Relaxed crystal structures

DyOs2SiC (Cmcm), relaxed in r2SCAN:
{"group": "Cmcm", "cell": {"a": 3.855, "b": 11.067, "c": 7.084}, "sites": [["Dy", "4c", 0, 0.4517, 0.25], ["Os", "8f", 0, 0.1651, 0.0586], ["Si", "4c", 0, 0.731, 0.25], ["C", "4a", 0, 0, 0]]}

DyRe2SiC (Cmcm), relaxed in r2SCAN:
{"group": "Cmcm", "cell": {"a": 3.929, "b": 10.837, "c": 7.253}, "sites": [["Dy", "4c", 0, 0.4578, 0.25], ["Re", "8f", 0, 0.1738, 0.0614], ["Si", "4c", 0, 0.7352, 0.25], ["C", "4a", 0, 0, 0]]}

DyOs2AlC (Cmcm), relaxed in r2SCAN:
{"group": "Cmcm", "cell": {"a": 3.98, "b": 11.028, "c": 7.169}, "sites": [["Dy", "4c", 0, 0.4494, 0.25], ["Os", "8f", 0, 0.1651, 0.0613], ["Al", "4c", 0, 0.7288, 0.25], ["C", "4a", 0, 0, 0]]}

ThRe2SiC (Cmcm), relaxed in r2SCAN:
{"group": "Cmcm", "cell": {"a": 4.037, "b": 11.027, "c": 7.281}, "sites": [["Th", "4c", 0, 0.4533, 0.25], ["Re", "8f", 0, 0.1731, 0.0626], ["Si", "4c", 0, 0.7331, 0.25], ["C", "4a", 0, 0, 0]]}

ScRe2SiC (Cmcm), relaxed in r2SCAN:
{"group": "Cmcm", "cell": {"a": 3.85, "b": 10.759, "c": 7.169}, "sites": [["Sc", "4c", 0, 0.4588, 0.25], ["Re", "8f", 0, 0.1727, 0.0613], ["Si", "4c", 0, 0.7366, 0.25], ["C", "4a", 0, 0, 0]]}

ScRe2BC (Cmcm), relaxed in r2SCAN:
{"group": "Cmcm", "cell": {"a": 3.175, "b": 11.192, "c": 7.06}, "sites": [["Sc", "4c", 0, 0.4518, 0.25], ["Re", "8f", 0, 0.1679, 0.0647], ["B", "4c", 0, 0.7513, 0.25], ["C", "4a", 0, 0, 0]]}

LuRe2BC (Cmcm), relaxed in r2SCAN:
{"group": "Cmcm", "cell": {"a": 3.318, "b": 11.064, "c": 7.173}, "sites": [["Lu", "4c", 0, 0.4535, 0.25], ["Re", "8f", 0, 0.171, 0.065], ["B", "4c", 0, 0.7443, 0.25], ["C", "4a", 0, 0, 0]]}

YRe2BC (Cmcm), relaxed in r2SCAN:
{"group": "Cmcm", "cell": {"a": 3.549, "b": 10.82, "c": 7.146}, "sites": [["Y", "4c", 0, 0.4582, 0.25], ["Re", "8f", 0, 0.1759, 0.0633], ["B", "4c", 0, 0.7369, 0.25], ["C", "4a", 0, 0, 0]]}

LuRe2C2 (Cmcm), relaxed in r2SCAN:
{"group": "Cmcm", "cell": {"a": 3.051, "b": 10.885, "c": 7.698}, "sites": [["Lu", "4c", 0, 0.4391, 0.25], ["Re", "8f", 0, 0.1682, 0.0822], ["C", "4c", 0, 0.7428, 0.25], ["C", "4a", 0, 0, 0]]}

DyRu2SiC (Cmcm), relaxed in r2SCAN:
{"group": "Cmcm", "cell": {"a": 3.794, "b": 11.05, "c": 7.104}, "sites": [["Dy", "4c", 0, 0.452, 0.25], ["Ru", "8f", 0, 0.1639, 0.057], ["Si", "4c", 0, 0.7307, 0.25], ["C", "4a", 0, 0, 0]]}

ThOs2SiC (Cmcm), relaxed in r2SCAN:
{"group": "Cmcm", "cell": {"a": 3.989, "b": 11.194, "c": 7.144}, "sites": [["Th", "4c", 0, 0.4452, 0.25], ["Os", "8f", 0, 0.165, 0.0564], ["Si", "4c", 0, 0.7269, 0.25], ["C", "4a", 0, 0, 0]]}

LuRe2BC (Cmcm), relaxed in LDA:
{"group": "Cmcm", "cell": {"a": 3.202, "b": 11.073, "c": 7.11}, "sites": [["Lu", "4c", 0, 0.4518, 0.25], ["Re", "8f", 0, 0.1695, 0.0664], ["B", "4c", 0, 0.7494, 0.25], ["C", "4a", 0, 0, 0]]}
